Relaxed structures from a DFT study of atomic Cl adsorbed on Ir(111), with a quarter layer of O in fcc hollows (2×2)

They can include metastable forms and reference structures, such as a clean host or a free molecule. Learned potentials proposed many of the starting structures, and made any amorphous part.

A slab (ClIr64O4), relaxed in rev-vdW-DF2 with the first 32 atoms held:
69
Lattice="10.9141 0 0 -5.4571 9.4519 0 0 0 25.1625" pbc="T T F"
Ir 0 1.575 5.032
Ir 2.729 1.575 5.032
Ir 5.457 1.575 5.032
Ir 8.186 1.575 5.032
Ir -1.364 3.938 5.032
Ir 1.364 3.938 5.032
Ir 4.092 3.938 5.032
Ir 6.821 3.938 5.032
Ir -2.729 6.302 5.032
Ir 0 6.302 5.032
Ir 2.729 6.302 5.032
Ir 5.457 6.302 5.032
Ir -4.092 8.664 5.032
Ir -1.364 8.664 5.032
Ir 1.364 8.664 5.032
Ir 4.092 8.664 5.032
Ir 1.364 0.788 7.26
Ir 4.092 0.788 7.26
Ir 6.821 0.788 7.26
Ir 9.55 0.788 7.26
Ir 0 3.15 7.26
Ir 2.729 3.15 7.26
Ir 5.457 3.15 7.26
Ir 8.186 3.15 7.26
Ir -1.364 5.514 7.26
Ir 1.364 5.514 7.26
Ir 4.092 5.514 7.26
Ir 6.821 5.514 7.26
Ir -2.729 7.877 7.26
Ir 0 7.877 7.26
Ir 2.729 7.877 7.26
Ir 5.457 7.877 7.26
Ir 4.095 2.364 9.442
Ir 2.733 4.722 9.437
Ir 5.46 4.722 9.442
Ir -4.088 7.088 9.442
Ir 1.366 7.09 9.439
Ir -2.728 9.45 9.442
Ir 0.006 9.448 9.439
Ir -5.452 9.45 9.438
Ir 2.729 9.45 9.44
Ir -1.363 2.375 9.47
Ir 1.364 2.364 9.459
Ir 6.826 2.363 9.458
Ir -2.713 4.717 9.464
Ir -0.009 4.719 9.47
Ir -1.362 7.085 9.458
Ir 4.096 7.088 9.459
Ir 4.095 3.938 11.632
Ir -4.092 8.663 11.633
Ir 1.367 8.662 11.634
Ir 0.069 1.589 11.696
Ir 2.676 1.606 11.708
Ir 5.507 1.603 11.705
Ir 8.113 1.594 11.697
Ir -1.361 3.936 11.712
Ir 1.387 3.872 11.697
Ir 6.799 3.867 11.7
Ir 2.786 6.334 11.706
Ir 5.393 6.338 11.705
Ir -2.678 6.357 11.7
Ir -0.053 6.356 11.696
Ir -1.363 8.608 11.705
Ir 4.093 8.598 11.706
O 4.093 0.788 12.926
O 9.547 0.786 12.907
O 1.364 5.517 12.906
O 6.818 5.516 12.902
Cl -1.374 3.945 14.014

A slab (ClIr64O4), relaxed in vdW-DF2 with the first 32 atoms held:
69
Lattice="11.2731 0 0 -5.6365 9.7628 0 0 0 25.99" pbc="T T F"
Ir 0 1.627 5.198
Ir 2.818 1.627 5.198
Ir 5.637 1.627 5.198
Ir 8.455 1.627 5.198
Ir -1.409 4.068 5.198
Ir 1.409 4.068 5.198
Ir 4.227 4.068 5.198
Ir 7.045 4.068 5.198
Ir -2.818 6.509 5.198
Ir 0 6.509 5.198
Ir 2.818 6.509 5.198
Ir 5.637 6.509 5.198
Ir -4.227 8.949 5.198
Ir -1.409 8.949 5.198
Ir 1.409 8.949 5.198
Ir 4.227 8.949 5.198
Ir 1.409 0.814 7.499
Ir 4.227 0.814 7.499
Ir 7.045 0.814 7.499
Ir 9.864 0.814 7.499
Ir 0 3.254 7.499
Ir 2.818 3.254 7.499
Ir 5.637 3.254 7.499
Ir 8.455 3.254 7.499
Ir -1.409 5.695 7.499
Ir 1.409 5.695 7.499
Ir 4.227 5.695 7.499
Ir 7.045 5.695 7.499
Ir -2.818 8.136 7.499
Ir 0 8.136 7.499
Ir 2.818 8.136 7.499
Ir 5.637 8.136 7.499
Ir 0.006 0 9.736
Ir 2.817 -0.001 9.74
Ir 8.455 0.001 9.74
Ir 4.228 2.442 9.74
Ir 2.821 4.877 9.736
Ir 5.641 4.879 9.742
Ir -4.223 7.32 9.742
Ir 1.408 7.322 9.739
Ir 0.008 9.758 9.735
Ir 1.406 2.443 9.763
Ir 7.046 2.443 9.762
Ir -1.409 2.455 9.779
Ir -2.8 4.871 9.771
Ir -0.012 4.875 9.779
Ir -1.411 7.321 9.762
Ir 4.227 7.322 9.766
Ir 4.229 4.07 12.002
Ir -4.228 8.947 12.002
Ir 1.415 8.946 12.004
Ir 0.12 1.663 12.096
Ir 2.74 1.672 12.113
Ir 5.707 1.666 12.108
Ir 8.327 1.668 12.096
Ir 1.438 3.946 12.097
Ir 7.015 3.943 12.1
Ir -1.405 4.066 12.096
Ir -2.725 6.598 12.1
Ir -0.1 6.6 12.096
Ir 2.918 6.566 12.106
Ir 5.527 6.572 12.105
Ir 4.227 8.834 12.105
Ir -1.408 8.869 12.108
O 9.86 0.815 13.203
O 1.405 5.697 13.203
O 7.044 5.696 13.2
O 4.225 0.815 13.282
Cl -1.412 4.071 14.469

A slab (ClIr64O4), relaxed in RPBE with the first 32 atoms held:
69
Lattice="10.9911 0 0 -5.4956 9.5186 0 0 0 25.34" pbc="T T F"
Ir 0 1.586 5.068
Ir 2.748 1.586 5.068
Ir 5.496 1.586 5.068
Ir 8.244 1.586 5.068
Ir -1.373 3.966 5.068
Ir 1.373 3.966 5.068
Ir 4.121 3.966 5.068
Ir 6.869 3.966 5.068
Ir -2.748 6.346 5.068
Ir 0 6.346 5.068
Ir 2.748 6.346 5.068
Ir 5.496 6.346 5.068
Ir -4.121 8.725 5.068
Ir -1.373 8.725 5.068
Ir 1.373 8.725 5.068
Ir 4.121 8.725 5.068
Ir 1.373 0.794 7.311
Ir 4.121 0.794 7.311
Ir 6.869 0.794 7.311
Ir 9.617 0.794 7.311
Ir 0 3.173 7.311
Ir 2.748 3.173 7.311
Ir 5.496 3.173 7.311
Ir 8.244 3.173 7.311
Ir -1.373 5.553 7.311
Ir 1.373 5.553 7.311
Ir 4.121 5.553 7.311
Ir 6.869 5.553 7.311
Ir -2.748 7.932 7.311
Ir 0 7.932 7.311
Ir 2.748 7.932 7.311
Ir 5.496 7.932 7.311
Ir -1.372 2.393 9.536
Ir 1.373 2.38 9.525
Ir 4.124 2.381 9.504
Ir 6.875 2.379 9.523
Ir -2.731 4.75 9.53
Ir -0.011 4.751 9.536
Ir 2.752 4.755 9.5
Ir 5.499 4.755 9.505
Ir -4.116 7.138 9.505
Ir -1.371 7.135 9.523
Ir 1.376 7.14 9.502
Ir 4.125 7.137 9.523
Ir -5.489 9.517 9.5
Ir -2.748 9.516 9.504
Ir 0.007 9.515 9.501
Ir 2.748 9.517 9.503
Ir 4.124 3.966 11.708
Ir -4.12 8.724 11.708
Ir 1.377 8.724 11.71
Ir 0.07 1.6 11.778
Ir 2.695 1.617 11.79
Ir 5.545 1.614 11.787
Ir 8.169 1.605 11.778
Ir 1.397 3.898 11.778
Ir 6.846 3.893 11.781
Ir -1.371 3.964 11.81
Ir -2.696 6.403 11.781
Ir -0.054 6.402 11.778
Ir 2.808 6.38 11.787
Ir 5.429 6.384 11.786
Ir -1.373 8.669 11.787
Ir 4.122 8.655 11.787
O 4.122 0.793 13.02
O 9.614 0.783 12.996
O 1.38 5.559 12.995
O 6.86 5.558 12.99
Cl -1.383 3.972 14.136
